Relaxed structures from a DFT study of these cases:
- tricarbonyl(trimethylenemethane)ruthenium adsorbed on a full inhibitor layer of bis(dimethylamino)dimethylsilane (bound by SiMe2(NMe2)2 → SiC4H12N* + C2H6N*; 1.1 per nm²) on bare TiN(100)
- the reaction [C2H6N]* + Ru(tmm)(CO)3 → [C2H6N]Ru(tmm)(CO)2* + CO (Ru(tmm)(CO)3 = tricarbonyl(trimethylenemethane)ruthenium) at a full inhibitor layer of bis(dimethylamino)dimethylsilane (bound by SiMe2(NMe2)2 → SiC4H12N* + C2H6N*; 1.1 per nm²) on bare TiN(100)
- the reaction Ru(tmm)(CO)3 → Ru(tmm)(CO)2* + CO* (Ru(tmm)(CO)3 = tricarbonyl(trimethylenemethane)ruthenium) at a full inhibitor layer of bis(dimethylamino)dimethylsilane (bound by SiMe2(NMe2)2 → SiC4H12N* + C2H6N*; 1.1 per nm²) on bare TiN(100)
- tricarbonyl(trimethylenemethane)ruthenium adsorbed on a full inhibitor layer of bis(dimethylamino)dimethylsilane (bound by SiMe2(NMe2)2 → SiC4H12N* + C2H6N*; 1.1 per nm²), less one molecule per cell, on bare TiN(100)

They can include metastable forms and reference structures, such as a clean host or a free molecule. Learned potentials proposed many of the starting structures, and made any amorphous part.

A slab (C19H42N84O3RuSi2Ti80), relaxed in r2SCAN+rVV10 with the first 80 atoms held:
231
Lattice="13.3585 0 0 0 13.3585 0 0 0 27.5" pbc="T T F"
N 0 0 6
N 6.679 0 6
Ti 4.676 0.668 6
Ti 11.355 0.668 6
N 2.672 1.336 6
N 9.351 1.336 6
Ti 0.668 2.004 6
Ti 7.347 2.004 6
N 5.343 2.672 6
N 12.023 2.672 6
Ti 3.34 3.34 6
Ti 10.019 3.34 6
N 1.336 4.008 6
N 8.015 4.008 6
Ti 6.011 4.676 6
Ti 12.691 4.676 6
N 4.008 5.343 6
N 10.687 5.343 6
Ti 2.004 6.011 6
Ti 8.683 6.011 6
N 0 6.679 6
N 6.679 6.679 6
Ti 4.676 7.347 6
Ti 11.355 7.347 6
N 2.672 8.015 6
N 9.351 8.015 6
Ti 0.668 8.683 6
Ti 7.347 8.683 6
N 5.343 9.351 6
N 12.023 9.351 6
Ti 3.34 10.019 6
Ti 10.019 10.019 6
N 1.336 10.687 6
N 8.015 10.687 6
Ti 6.011 11.355 6
Ti 12.691 11.355 6
N 4.008 12.023 6
N 10.687 12.023 6
Ti 2.004 12.691 6
Ti 8.683 12.691 6
Ti 0 0 8.112
Ti 6.679 0 8.112
N 4.676 0.668 8.112
N 11.355 0.668 8.112
Ti 2.672 1.336 8.112
Ti 9.351 1.336 8.112
N 0.668 2.004 8.112
N 7.347 2.004 8.112
Ti 5.343 2.672 8.112
Ti 12.023 2.672 8.112
N 3.34 3.34 8.112
N 10.019 3.34 8.112
Ti 1.336 4.008 8.112
Ti 8.015 4.008 8.112
N 6.011 4.676 8.112
N 12.691 4.676 8.112
Ti 4.008 5.343 8.112
Ti 10.687 5.343 8.112
N 2.004 6.011 8.112
N 8.683 6.011 8.112
Ti 0 6.679 8.112
Ti 6.679 6.679 8.112
N 4.676 7.347 8.112
N 11.355 7.347 8.112
Ti 2.672 8.015 8.112
Ti 9.351 8.015 8.112
N 0.668 8.683 8.112
N 7.347 8.683 8.112
Ti 5.343 9.351 8.112
Ti 12.023 9.351 8.112
N 3.34 10.019 8.112
N 10.019 10.019 8.112
Ti 1.336 10.687 8.112
Ti 8.015 10.687 8.112
N 6.011 11.355 8.112
N 12.691 11.355 8.112
Ti 4.008 12.023 8.112
Ti 10.687 12.023 8.112
N 2.004 12.691 8.112
N 8.683 12.691 8.112
Ti 4.694 0.661 10.23
Ti 11.391 0.657 10.207
N 2.677 1.332 10.239
N 9.363 1.338 10.236
Ti 0.663 1.987 10.226
Ti 7.333 1.988 10.225
N 5.339 2.669 10.234
N 12.024 2.674 10.238
Ti 3.331 3.329 10.227
Ti 10.024 3.357 10.228
N 1.331 4.002 10.237
N 8.013 4.007 10.229
Ti 6.007 4.669 10.218
N 4.006 5.349 10.234
N 10.69 5.344 10.239
Ti 1.994 6.005 10.231
Ti 8.708 6.019 10.225
N -0.001 6.679 10.235
N 6.679 6.679 10.235
Ti 11.353 7.332 10.218
Ti 4.678 7.375 10.198
N 2.67 8.017 10.232
N 9.343 8.019 10.234
Ti 0.657 8.675 10.223
Ti 7.315 8.697 10.224
N 12.025 9.356 10.238
Ti 3.378 10.016 10.221
Ti 10.027 10.009 10.22
N 1.343 10.684 10.235
N 8.018 10.687 10.234
Ti 6.009 11.35 10.228
Ti 12.7 11.384 10.209
N 4.004 12.027 10.239
N 10.683 12.026 10.237
Ti 1.98 12.704 10.213
Ti 8.663 12.699 10.225
N 6.679 13.352 10.235
N 0.003 0.003 10.252
Ti 12.684 4.69 10.25
N 5.344 9.354 10.255
Ti 2.584 1.361 12.224
Ti 9.365 1.365 12.218
Ti 12.049 2.655 12.226
Ti 5.365 2.768 12.231
Ti 8.008 4.007 12.213
Ti 3.985 5.353 12.216
Ti 0.095 6.661 12.239
Ti 6.667 6.657 12.22
Ti 2.682 8.038 12.224
Ti 9.267 8.058 12.219
Ti 12.046 9.438 12.218
Ti 1.328 10.686 12.213
Ti 8.017 10.684 12.221
Ti 3.981 11.931 12.226
Ti 10.668 12.035 12.224
N 11.349 0.671 12.349
Ti 1.347 4.014 12.275
Ti 10.631 5.231 12.313
N 4.67 7.326 12.318
N 6.011 11.361 12.345
N 2.019 12.681 12.34
Ti 6.807 13.336 12.301
N 0.668 2.003 12.364
N 7.346 2.011 12.369
N 3.349 3.333 12.371
N 10.017 3.319 12.402
N 6.006 4.686 12.396
N 12.688 4.683 12.38
N 2.017 6.029 12.386
N 8.674 6.02 12.36
N 0.663 8.692 12.383
N 7.348 8.679 12.388
N 3.332 10.021 12.36
N 10.022 10.021 12.382
N 12.685 11.347 12.367
N 8.71 12.691 12.39
Ti 5.358 9.332 12.517
Ti 0.002 13.331 12.527
N 4.665 0.668 12.666
N 11.352 7.374 12.683
Si 4.94 0.567 14.373
Si 11.314 7.109 14.388
N 5.2 9.157 14.521
N 0.019 13.332 14.524
N 6.628 0.022 14.636
O 1.509 4.101 14.598
N 10.632 5.471 14.665
H 0.451 6.587 14.683
H 3.102 9.119 14.651
H 12.877 1.982 14.768
H 5.329 3.061 14.762
H 8.619 6.118 14.845
H 6.13 11.323 14.847
H 0.824 11.417 14.821
H 3.848 11.682 14.815
H 7.453 1.961 14.855
H 12.474 4.465 14.857
H 9.213 8.408 14.919
H 8.6 0.625 15.041
H 7.247 9.184 14.964
H 7.855 11.718 15.021
H 8.878 4.386 15.079
H 3.89 7.569 15.064
C 3.985 8.676 15.127
H 2.748 13.043 15.099
C 4.769 2.231 15.213
H 3.72 2.532 15.229
H 11.039 3.478 15.168
C 13.015 7.164 15.176
H 0.011 8.196 15.234
H 10.665 9.345 15.229
C 6.833 12.056 15.24
C 3.786 12.709 15.202
C 7.575 0.957 15.254
C 12.732 1.018 15.268
C 11.486 4.468 15.308
C 9.297 5.383 15.271
H 6.473 7.618 15.266
C 10.238 8.341 15.299
C 6.323 8.72 15.311
C 0.138 12.127 15.3
H 11.64 0.863 15.386
H 12.532 11.597 15.433
C 1.881 4.41 15.648
H 5.115 2.161 16.249
H 12.949 6.769 16.195
H 3.932 8.932 16.198
H 7.454 0.98 16.346
H 13.149 1.113 16.287
H 6.73 12.102 16.333
H 0.536 12.33 16.308
H 4.025 12.634 16.269
H 11.578 4.649 16.389
H 9.344 5.521 16.36
H 10.165 8.07 16.357
H 6.193 8.969 16.378
O 5.44 5.169 16.849
C 4.321 5.028 17.043
H 1.985 1.957 17.408
Ru 2.461 4.777 17.422
C 2.067 6.649 17.531
O 1.834 7.76 17.674
H 0 3.368 17.788
C 2.545 2.624 18.054
H 3.536 2.294 18.337
C 0.602 4.006 18.423
C 1.834 3.494 18.937
H 0.069 4.757 18.994
C 2.646 4.444 19.632
H 3.639 4.15 19.948
H 2.161 5.205 20.231

A slab (C19H42N84O3RuSi2Ti80), relaxed in r2SCAN+rVV10 with the first 80 atoms held:
231
Lattice="13.3585 0 0 0 13.3585 0 0 0 27.5" pbc="T T F"
N 0 0 6
N 6.679 0 6
Ti 4.676 0.668 6
Ti 11.355 0.668 6
N 2.672 1.336 6
N 9.351 1.336 6
Ti 0.668 2.004 6
Ti 7.347 2.004 6
N 5.343 2.672 6
N 12.023 2.672 6
Ti 3.34 3.34 6
Ti 10.019 3.34 6
N 1.336 4.008 6
N 8.015 4.008 6
Ti 6.011 4.676 6
Ti 12.691 4.676 6
N 4.008 5.343 6
N 10.687 5.343 6
Ti 2.004 6.011 6
Ti 8.683 6.011 6
N 0 6.679 6
N 6.679 6.679 6
Ti 4.676 7.347 6
Ti 11.355 7.347 6
N 2.672 8.015 6
N 9.351 8.015 6
Ti 0.668 8.683 6
Ti 7.347 8.683 6
N 5.343 9.351 6
N 12.023 9.351 6
Ti 3.34 10.019 6
Ti 10.019 10.019 6
N 1.336 10.687 6
N 8.015 10.687 6
Ti 6.011 11.355 6
Ti 12.691 11.355 6
N 4.008 12.023 6
N 10.687 12.023 6
Ti 2.004 12.691 6
Ti 8.683 12.691 6
Ti 0 0 8.112
Ti 6.679 0 8.112
N 4.676 0.668 8.112
N 11.355 0.668 8.112
Ti 2.672 1.336 8.112
Ti 9.351 1.336 8.112
N 0.668 2.004 8.112
N 7.347 2.004 8.112
Ti 5.343 2.672 8.112
Ti 12.023 2.672 8.112
N 3.34 3.34 8.112
N 10.019 3.34 8.112
Ti 1.336 4.008 8.112
Ti 8.015 4.008 8.112
N 6.011 4.676 8.112
N 12.691 4.676 8.112
Ti 4.008 5.343 8.112
Ti 10.687 5.343 8.112
N 2.004 6.011 8.112
N 8.683 6.011 8.112
Ti 0 6.679 8.112
Ti 6.679 6.679 8.112
N 4.676 7.347 8.112
N 11.355 7.347 8.112
Ti 2.672 8.015 8.112
Ti 9.351 8.015 8.112
N 0.668 8.683 8.112
N 7.347 8.683 8.112
Ti 5.343 9.351 8.112
Ti 12.023 9.351 8.112
N 3.34 10.019 8.112
N 10.019 10.019 8.112
Ti 1.336 10.687 8.112
Ti 8.015 10.687 8.112
N 6.011 11.355 8.112
N 12.691 11.355 8.112
Ti 4.008 12.023 8.112
Ti 10.687 12.023 8.112
N 2.004 12.691 8.112
N 8.683 12.691 8.112
Ti 4.694 0.661 10.231
Ti 11.39 0.658 10.206
N 2.677 1.332 10.239
N 9.362 1.338 10.236
Ti 0.663 1.987 10.225
Ti 7.333 1.989 10.224
N 5.339 2.669 10.234
N 12.024 2.674 10.238
Ti 3.331 3.33 10.227
Ti 10.023 3.357 10.228
N 1.33 4.002 10.237
N 8.013 4.007 10.229
Ti 6.007 4.669 10.217
N 4.005 5.349 10.234
N 10.69 5.344 10.239
Ti 1.994 6.005 10.231
Ti 8.708 6.018 10.225
N -0.001 6.679 10.235
N 6.678 6.679 10.235
Ti 11.354 7.331 10.218
Ti 4.677 7.375 10.198
N 2.67 8.017 10.232
N 9.343 8.019 10.234
Ti 0.657 8.675 10.223
Ti 7.315 8.697 10.223
N 12.024 9.356 10.238
Ti 3.378 10.016 10.222
Ti 10.026 10.009 10.219
N 1.343 10.684 10.235
N 8.018 10.687 10.234
Ti 6.008 11.351 10.229
Ti 12.7 11.384 10.209
N 4.003 12.027 10.238
N 10.683 12.026 10.237
Ti 1.98 12.704 10.214
Ti 8.663 12.7 10.225
N 6.678 13.353 10.235
N 0.002 0.003 10.253
Ti 12.684 4.69 10.251
N 5.344 9.355 10.255
Ti 2.584 1.361 12.224
Ti 9.364 1.365 12.218
Ti 12.048 2.655 12.226
Ti 5.364 2.768 12.23
Ti 8.007 4.007 12.213
Ti 3.985 5.353 12.217
Ti 0.095 6.661 12.239
Ti 6.667 6.657 12.219
Ti 2.683 8.038 12.223
Ti 9.267 8.058 12.219
Ti 12.046 9.438 12.217
Ti 1.327 10.686 12.213
Ti 8.017 10.684 12.221
Ti 3.981 11.931 12.227
Ti 10.668 12.035 12.223
N 11.348 0.671 12.348
Ti 1.347 4.015 12.275
Ti 10.63 5.231 12.313
N 4.67 7.326 12.319
N 6.011 11.361 12.345
N 2.019 12.681 12.339
Ti 6.807 13.337 12.301
N 0.667 2.003 12.364
N 7.345 2.011 12.369
N 3.349 3.334 12.372
N 10.016 3.32 12.402
N 6.006 4.686 12.395
N 12.687 4.684 12.381
N 2.017 6.03 12.386
N 8.674 6.021 12.36
N 0.663 8.692 12.383
N 7.348 8.68 12.386
N 3.331 10.021 12.362
N 10.021 10.022 12.382
N 12.684 11.347 12.367
N 8.71 12.692 12.39
Ti 5.358 9.332 12.517
Ti 0.002 13.332 12.526
N 4.664 0.669 12.668
N 11.351 7.374 12.682
Si 4.941 0.566 14.376
Si 11.315 7.108 14.387
N 5.208 9.156 14.522
N 0.017 13.331 14.523
N 6.629 0.02 14.637
O 1.504 4.094 14.596
N 10.63 5.472 14.664
H 0.45 6.576 14.683
H 3.111 9.107 14.657
H 12.883 1.984 14.77
H 5.344 3.056 14.778
H 8.62 6.125 14.845
H 6.132 11.321 14.846
H 0.805 11.409 14.821
H 3.856 11.68 14.824
H 7.453 1.96 14.858
H 12.469 4.461 14.855
H 9.219 8.414 14.924
H 8.601 0.624 15.042
H 7.258 9.186 14.951
H 7.856 11.717 15.022
H 8.873 4.392 15.08
H 3.909 7.564 15.073
C 3.998 8.672 15.133
H 2.748 13.039 15.092
C 4.777 2.228 15.224
H 3.731 2.538 15.246
H 11.032 3.479 15.172
C 13.017 7.16 15.172
H 0.017 8.191 15.224
H 10.675 9.346 15.228
C 6.833 12.054 15.24
C 3.786 12.709 15.205
C 7.576 0.955 15.255
C 12.737 1.02 15.27
C 11.483 4.468 15.309
C 9.295 5.388 15.271
H 6.487 7.622 15.265
C 10.245 8.343 15.3
C 6.337 8.723 15.306
C 0.122 12.124 15.296
H 11.645 0.869 15.393
H 12.511 11.601 15.421
C 1.876 4.405 15.645
H 12.949 6.772 16.194
H 3.945 8.93 16.203
H 7.455 0.977 16.347
H 13.16 1.113 16.287
H 5.124 2.147 16.26
H 6.729 12.099 16.333
H 0.514 12.321 16.308
H 4.019 12.643 16.273
H 11.577 4.651 16.389
H 9.343 5.527 16.36
H 10.175 8.074 16.359
H 6.217 8.977 16.373
O 5.427 5.194 16.84
C 4.31 5.039 17.036
H 1.978 1.96 17.416
Ru 2.45 4.78 17.417
C 2.049 6.651 17.525
O 1.811 7.761 17.666
H 13.35 3.369 17.787
C 2.537 2.631 18.059
H 3.529 2.302 18.343
C 0.593 4.012 18.419
C 1.824 3.503 18.938
H 0.058 4.766 18.984
C 2.633 4.459 19.63
H 3.626 4.168 19.95
H 2.146 5.224 20.221

A slab (C19H42N84O3RuSi2Ti80), relaxed in r2SCAN+rVV10 with the first 80 atoms held:
231
Lattice="13.3585 0 0 0 13.3585 0 0 0 27.5" pbc="T T F"
N 0 0 6
N 6.679 0 6
Ti 4.676 0.668 6
Ti 11.355 0.668 6
N 2.672 1.336 6
N 9.351 1.336 6
Ti 0.668 2.004 6
Ti 7.347 2.004 6
N 5.343 2.672 6
N 12.023 2.672 6
Ti 3.34 3.34 6
Ti 10.019 3.34 6
N 1.336 4.008 6
N 8.015 4.008 6
Ti 6.011 4.676 6
Ti 12.691 4.676 6
N 4.008 5.343 6
N 10.687 5.343 6
Ti 2.004 6.011 6
Ti 8.683 6.011 6
N 0 6.679 6
N 6.679 6.679 6
Ti 4.676 7.347 6
Ti 11.355 7.347 6
N 2.672 8.015 6
N 9.351 8.015 6
Ti 0.668 8.683 6
Ti 7.347 8.683 6
N 5.343 9.351 6
N 12.023 9.351 6
Ti 3.34 10.019 6
Ti 10.019 10.019 6
N 1.336 10.687 6
N 8.015 10.687 6
Ti 6.011 11.355 6
Ti 12.691 11.355 6
N 4.008 12.023 6
N 10.687 12.023 6
Ti 2.004 12.691 6
Ti 8.683 12.691 6
Ti 0 0 8.112
Ti 6.679 0 8.112
N 4.676 0.668 8.112
N 11.355 0.668 8.112
Ti 2.672 1.336 8.112
Ti 9.351 1.336 8.112
N 0.668 2.004 8.112
N 7.347 2.004 8.112
Ti 5.343 2.672 8.112
Ti 12.023 2.672 8.112
N 3.34 3.34 8.112
N 10.019 3.34 8.112
Ti 1.336 4.008 8.112
Ti 8.015 4.008 8.112
N 6.011 4.676 8.112
N 12.691 4.676 8.112
Ti 4.008 5.343 8.112
Ti 10.687 5.343 8.112
N 2.004 6.011 8.112
N 8.683 6.011 8.112
Ti 0 6.679 8.112
Ti 6.679 6.679 8.112
N 4.676 7.347 8.112
N 11.355 7.347 8.112
Ti 2.672 8.015 8.112
Ti 9.351 8.015 8.112
N 0.668 8.683 8.112
N 7.347 8.683 8.112
Ti 5.343 9.351 8.112
Ti 12.023 9.351 8.112
N 3.34 10.019 8.112
N 10.019 10.019 8.112
Ti 1.336 10.687 8.112
Ti 8.015 10.687 8.112
N 6.011 11.355 8.112
N 12.691 11.355 8.112
Ti 4.008 12.023 8.112
Ti 10.687 12.023 8.112
N 2.004 12.691 8.112
N 8.683 12.691 8.112
Ti 4.691 0.658 10.241
Ti 11.389 0.659 10.205
N 2.678 1.337 10.239
N 9.362 1.338 10.235
Ti 0.662 1.971 10.215
Ti 7.334 1.99 10.222
N 5.342 2.669 10.244
N 12.028 2.672 10.235
Ti 3.355 3.359 10.242
Ti 10.032 3.354 10.222
N 1.333 4.003 10.248
N 8.01 4.01 10.234
Ti 5.974 4.682 10.24
Ti 12.671 4.693 10.232
N 4.006 5.347 10.216
N 10.687 5.343 10.24
Ti 2.035 6.006 10.231
Ti 8.713 6.02 10.238
N 0.008 6.677 10.239
N 6.679 6.677 10.245
Ti 4.667 7.342 10.227
Ti 11.34 7.335 10.226
N 2.67 8.018 10.239
N 9.336 8.02 10.23
Ti 0.654 8.679 10.217
Ti 7.309 8.696 10.228
N 5.343 9.352 10.249
N 12.023 9.358 10.234
Ti 3.384 10.012 10.219
Ti 10.022 10.002 10.225
N 1.345 10.681 10.232
N 8.016 10.686 10.233
Ti 6.01 11.356 10.227
Ti 12.701 11.387 10.208
N 4.003 12.023 10.234
N 10.682 12.024 10.237
Ti 1.98 12.695 10.209
Ti 8.663 12.699 10.224
N 6.679 13.355 10.236
N 0.003 0 10.251
Ti 2.585 1.364 12.224
Ti 9.368 1.364 12.219
Ti 12.05 2.65 12.224
Ti 5.369 2.753 12.242
Ti 1.333 4.011 12.227
Ti 8.018 4.007 12.215
Ti 0.085 6.666 12.226
Ti 6.665 6.661 12.231
Ti 2.679 8.041 12.231
Ti 9.259 8.055 12.233
Ti 12.051 9.434 12.214
Ti 1.325 10.685 12.208
Ti 8.012 10.687 12.221
Ti 3.981 11.933 12.226
Ti 10.667 12.033 12.223
N 11.35 0.668 12.343
Ti 10.66 5.225 12.32
N 4.672 7.365 12.297
N 3.329 10.022 12.349
N 6.011 11.365 12.335
N 2.017 12.678 12.33
Ti 6.808 13.341 12.306
N 0.67 2.006 12.369
N 7.352 2.011 12.365
N 3.325 3.305 12.37
N 10.026 3.317 12.402
N 6.052 4.663 12.356
N 12.701 4.677 12.37
Ti 3.988 5.345 12.398
N 1.973 6.029 12.381
N 8.68 6.016 12.374
N 0.662 8.69 12.378
N 7.336 8.686 12.397
N 10.021 10.025 12.377
N 12.684 11.345 12.36
N 8.711 12.691 12.389
Ti 0.001 13.326 12.536
N 4.666 0.663 12.649
Ti 5.35 9.331 12.558
N 11.356 7.374 12.662
Si 4.911 0.506 14.368
C 4.324 5.354 14.426
Si 11.132 7.205 14.373
N 5.148 9.225 14.534
N 0 13.3 14.514
N 6.62 0.024 14.623
H 8.732 8.086 14.556
H 3.043 9.254 14.626
N 10.751 5.48 14.67
H 3.882 11.551 14.69
H 12.948 1.969 14.776
H 6.171 11.322 14.833
H 0.754 11.359 14.797
H 7.386 1.989 14.854
H 5.294 2.934 14.908
H 12.777 4.887 14.893
H 8.653 5.713 14.854
H 0.218 7.286 14.968
H 7.184 9.267 15.022
H 7.891 11.751 15.005
H 8.562 0.686 15.082
C 9.702 8.205 15.054
H 9.942 9.27 15.062
C 3.8 12.561 15.117
H 2.755 12.878 15.054
H 3.625 2.465 15.169
H 11.579 3.629 15.223
H 9.266 4.077 15.153
C 3.905 8.867 15.18
C 6.861 12.065 15.227
C 7.523 0.992 15.264
C 12.764 1.01 15.273
C 4.655 2.116 15.258
C 11.801 4.695 15.336
C 9.465 5.145 15.302
C 12.644 7.726 15.328
H 3.79 7.776 15.284
H 12.767 8.812 15.254
C 0.096 12.09 15.286
H 11.669 0.897 15.395
C 6.247 8.865 15.401
H 12.476 11.59 15.429
O 4.723 5.325 15.53
H 6.366 7.768 15.5
H 1.948 3.911 15.771
H 1.929 6.343 15.757
H 9.522 7.886 16.086
H 3.846 9.28 16.201
H 4.063 12.44 16.174
H 7.366 1.021 16.349
H 13.195 1.085 16.283
H 4.876 1.991 16.322
H 6.759 12.106 16.319
H 0.512 12.277 16.288
H 11.848 4.918 16.41
H 9.486 5.335 16.383
H 12.553 7.469 16.387
H 6.1 9.25 16.423
C 1.969 6.35 16.842
C 2.027 3.934 16.856
H 1.795 7.302 17.327
H 1.925 2.984 17.367
C 1.686 5.137 17.537
Ru 3.748 5.22 17.557
C 4.83 3.884 18.329
C 4.679 6.676 18.306
O 5.171 7.582 18.819
O 5.426 3.05 18.858
C 2.085 5.16 18.927
H 2.004 4.246 19.502
H 1.939 6.075 19.489

A slab (C19H42N84O3RuSi2Ti80), relaxed in r2SCAN+rVV10 with the first 80 atoms held:
231
Lattice="13.3585 0 0 0 13.3585 0 0 0 27.5" pbc="T T F"
N 0 0 6
N 6.679 0 6
Ti 4.676 0.668 6
Ti 11.355 0.668 6
N 2.672 1.336 6
N 9.351 1.336 6
Ti 0.668 2.004 6
Ti 7.347 2.004 6
N 5.343 2.672 6
N 12.023 2.672 6
Ti 3.34 3.34 6
Ti 10.019 3.34 6
N 1.336 4.008 6
N 8.015 4.008 6
Ti 6.011 4.676 6
Ti 12.691 4.676 6
N 4.008 5.343 6
N 10.687 5.343 6
Ti 2.004 6.011 6
Ti 8.683 6.011 6
N 0 6.679 6
N 6.679 6.679 6
Ti 4.676 7.347 6
Ti 11.355 7.347 6
N 2.672 8.015 6
N 9.351 8.015 6
Ti 0.668 8.683 6
Ti 7.347 8.683 6
N 5.343 9.351 6
N 12.023 9.351 6
Ti 3.34 10.019 6
Ti 10.019 10.019 6
N 1.336 10.687 6
N 8.015 10.687 6
Ti 6.011 11.355 6
Ti 12.691 11.355 6
N 4.008 12.023 6
N 10.687 12.023 6
Ti 2.004 12.691 6
Ti 8.683 12.691 6
Ti 0 0 8.112
Ti 6.679 0 8.112
N 4.676 0.668 8.112
N 11.355 0.668 8.112
Ti 2.672 1.336 8.112
Ti 9.351 1.336 8.112
N 0.668 2.004 8.112
N 7.347 2.004 8.112
Ti 5.343 2.672 8.112
Ti 12.023 2.672 8.112
N 3.34 3.34 8.112
N 10.019 3.34 8.112
Ti 1.336 4.008 8.112
Ti 8.015 4.008 8.112
N 6.011 4.676 8.112
N 12.691 4.676 8.112
Ti 4.008 5.343 8.112
Ti 10.687 5.343 8.112
N 2.004 6.011 8.112
N 8.683 6.011 8.112
Ti 0 6.679 8.112
Ti 6.679 6.679 8.112
N 4.676 7.347 8.112
N 11.355 7.347 8.112
Ti 2.672 8.015 8.112
Ti 9.351 8.015 8.112
N 0.668 8.683 8.112
N 7.347 8.683 8.112
Ti 5.343 9.351 8.112
Ti 12.023 9.351 8.112
N 3.34 10.019 8.112
N 10.019 10.019 8.112
Ti 1.336 10.687 8.112
Ti 8.015 10.687 8.112
N 6.011 11.355 8.112
N 12.691 11.355 8.112
Ti 4.008 12.023 8.112
Ti 10.687 12.023 8.112
N 2.004 12.691 8.112
N 8.683 12.691 8.112
Ti 4.693 0.659 10.233
Ti 11.389 0.657 10.207
N 2.678 1.335 10.238
N 9.361 1.338 10.235
Ti 0.66 1.971 10.213
Ti 7.331 1.992 10.226
N 5.341 2.669 10.24
N 12.026 2.673 10.236
Ti 3.355 3.357 10.244
Ti 10.028 3.355 10.224
N 8.006 4.01 10.233
Ti 5.976 4.68 10.232
Ti 12.671 4.699 10.238
N 4.009 5.348 10.217
N 10.686 5.346 10.238
Ti 2.034 6.007 10.244
Ti 8.71 6.015 10.23
N 0.004 6.68 10.235
N 6.679 6.678 10.241
Ti 4.668 7.346 10.223
Ti 11.346 7.334 10.206
N 2.67 8.02 10.24
N 9.338 8.019 10.237
Ti 0.653 8.675 10.221
Ti 7.308 8.699 10.222
N 12.024 9.357 10.238
Ti 3.386 10.012 10.222
Ti 10.027 10.008 10.221
N 1.344 10.679 10.236
N 8.019 10.686 10.233
Ti 6.012 11.355 10.226
Ti 12.701 11.387 10.209
N 4.005 12.025 10.238
N 10.682 12.025 10.237
Ti 1.978 12.694 10.206
Ti 8.662 12.7 10.225
N 6.679 13.355 10.237
N 0.002 0 10.252
N 1.331 4.003 10.25
N 5.344 9.351 10.251
Ti 2.582 1.358 12.221
Ti 9.365 1.366 12.218
Ti 12.047 2.655 12.225
Ti 5.369 2.76 12.241
Ti 1.336 4.005 12.232
Ti 8.014 4.009 12.214
Ti 0.086 6.661 12.24
Ti 6.664 6.659 12.227
Ti 2.685 8.05 12.232
Ti 9.272 8.055 12.223
Ti 12.041 9.436 12.219
Ti 1.326 10.687 12.213
Ti 8.019 10.685 12.221
Ti 3.983 11.934 12.227
Ti 10.667 12.035 12.224
N 11.349 0.67 12.348
N 3.331 3.284 12.348
Ti 10.637 5.231 12.319
N 1.966 6.046 12.347
N 4.679 7.355 12.304
N 6.015 11.365 12.337
N 2.018 12.677 12.332
Ti 6.807 13.337 12.307
N 0.666 2.006 12.367
N 7.349 2.012 12.365
N 10.018 3.319 12.4
N 6.027 4.677 12.382
N 12.694 4.677 12.378
Ti 3.95 5.344 12.387
N 8.674 6.02 12.361
N 0.661 8.695 12.376
N 7.35 8.681 12.386
N 3.335 10.023 12.365
N 10.02 10.022 12.383
N 12.683 11.345 12.362
N 8.711 12.692 12.389
Ti -0.001 13.326 12.538
Ti 5.366 9.332 12.552
N 4.666 0.664 12.659
N 11.351 7.376 12.69
Si 4.942 0.594 14.376
C 3.344 5.187 14.351
Si 11.372 7.092 14.401
N 5.258 9.19 14.528
N 0.022 13.294 14.516
N 6.631 0.046 14.63
H 0.509 6.487 14.635
H 5.343 3.099 14.73
N 10.671 5.46 14.656
H 3.157 9.185 14.683
H 12.902 1.947 14.799
H 7.458 1.986 14.843
H 8.666 6.132 14.847
H 6.132 11.349 14.848
H 0.873 11.39 14.776
H 3.844 11.715 14.821
H 12.523 4.462 14.894
H 7.317 9.197 14.932
H 9.314 8.423 14.993
H 7.855 11.745 15.036
H 8.6 0.648 15.055
H 11.081 3.457 15.13
H 8.905 4.396 15.08
C 13.1 7.1 15.129
H 2.748 13.078 15.104
C 4.776 2.273 15.182
H 3.731 2.587 15.186
H 0.129 8.121 15.177
C 4.042 8.797 15.201
C 6.831 12.083 15.244
C 3.785 12.744 15.207
C 7.574 0.986 15.252
C 12.772 0.98 15.297
C 11.516 4.447 15.305
O 2.681 4.97 15.3
C 9.336 5.388 15.27
H 3.946 7.697 15.273
C 10.347 8.336 15.346
C 6.387 8.8 15.341
H 10.79 9.333 15.27
C 0.181 12.082 15.275
H 6.493 7.699 15.41
H 12.589 11.533 15.418
H 11.686 0.828 15.453
H 5.109 2.219 16.223
H 13.057 6.712 16.153
H 4.005 9.182 16.232
H 7.438 1.02 16.341
H 13.231 1.064 16.296
H 6.719 12.136 16.336
H 0.595 12.278 16.276
H 4.021 12.67 16.274
H 11.569 4.607 16.389
H 9.389 5.525 16.357
H 10.3 8.065 16.406
H 6.284 9.163 16.377
H 2.506 2.444 17.247
H 0.421 3.754 17.155
Ru 2.801 5.283 17.524
C 4.65 5.629 17.584
C 2.27 7.086 17.56
O 5.781 5.822 17.7
O 1.909 8.173 17.694
C 0.793 4.368 17.97
C 2.847 3.085 18.053
H 0.078 5.034 18.438
H 3.739 2.766 18.578
C 1.89 3.884 18.741
C 2.473 4.875 19.615
H 1.814 5.578 20.109
H 3.368 4.613 20.167
